Relaxed structures: In0.5625Ga0.4375As0.9375P0.0625/In0.3125Al0.6875As on InP(001)

Each layer is strained to the substrate's lattice, and an alloy is one quasirandom cell.

A superlattice of the two layers (Al15As47Ga10In23P), relaxed in r2SCAN:
96
Lattice="8.3226 0 0 0 8.3226 0 0 0 34.7271" pbc="T T T"
In 0.044 8.282 0.654
Ga 4.115 8.288 0.709
In 0.053 4.199 0.775
Ga 4.11 4.199 0.751
As 6.13 4.16 2.13
As 6.157 8.321 2.055
As 2.165 8.221 2.194
As 2.199 4.266 2.292
In 2.134 2.042 3.706
In 6.185 2.051 3.662
Ga 2.141 6.287 3.693
In 6.196 6.269 3.659
As 0.101 6.257 5.053
As 8.306 2.07 5.174
As 4.073 6.35 5.199
As 4.177 1.958 5.32
In 0.043 4.202 6.669
In 4.134 4.19 6.67
Ga 4.174 8.274 6.727
In 8.309 8.282 6.706
P 6.133 8.209 8.082
As 6.239 4.267 8.177
As 2.184 8.32 8.183
As 2.099 4.157 8.284
In 6.186 2.011 9.532
Ga 6.185 6.311 9.518
Ga 2.132 2.05 9.585
Ga 2.123 6.268 9.57
As 8.305 6.298 10.803
As 0.092 2.035 10.912
As 4.165 6.262 10.986
As 4.065 2.068 11.097
In 0.02 4.202 12.35
Ga 4.139 4.201 12.389
Ga 4.127 8.29 12.43
In 0.033 8.287 12.479
As 6.12 0.002 13.848
As 6.148 4.162 13.775
As 2.171 4.267 13.857
As 2.206 8.22 13.951
In 2.146 2.114 15.364
In 6.168 2.109 15.383
Ga 2.149 6.211 15.355
In 6.179 6.216 15.379
As 0.116 6.233 16.722
As 0.003 2.085 16.84
As 4.044 6.132 16.909
As 4.148 2.189 17.032
In 0.056 8.283 18.34
In 0.048 4.198 18.36
Al 4.113 4.196 18.422
In 4.113 8.286 18.404
As 6.159 4.283 19.78
As 2.162 4.165 19.939
As 6.263 8.216 19.857
As 2.065 0.002 20.018
Al 2.089 2.098 21.321
In 6.236 2.106 21.254
Al 2.088 6.23 21.317
Al 6.236 6.23 21.26
As 4.187 6.244 22.648
As 8.299 6.23 22.637
As 0.082 2.09 22.743
As 4.081 2.082 22.756
Al 4.172 4.192 24.036
Al 8.315 4.189 24.036
Al 4.171 8.294 24.04
Al 8.314 8.292 24.039
As 2.081 4.27 25.333
As 6.233 0.001 25.428
As 6.245 4.16 25.405
As 2.09 8.216 25.356
In 2.095 2.094 26.791
Al 6.233 2.095 26.792
Al 2.092 6.229 26.785
Al 6.234 6.228 26.782
As 4.156 6.146 28.144
As 0.009 6.243 28.093
As 8.222 2.076 28.208
As 4.267 2.176 28.26
In 0.001 4.195 29.718
Al 4.17 4.196 29.658
In 0.001 8.284 29.727
In 4.168 8.288 29.666
As 6.118 4.275 31.136
As 2.213 4.163 31.164
As 2.114 0.003 31.276
As 6.218 8.22 31.254
Al 2.137 2.11 32.572
In 6.179 2.118 32.632
Al 2.132 6.216 32.563
Al 6.186 6.213 32.62
As 0.014 6.193 33.82
As 0.123 2.122 33.936
As 4.139 6.23 34.03
As 4.027 2.095 34.144
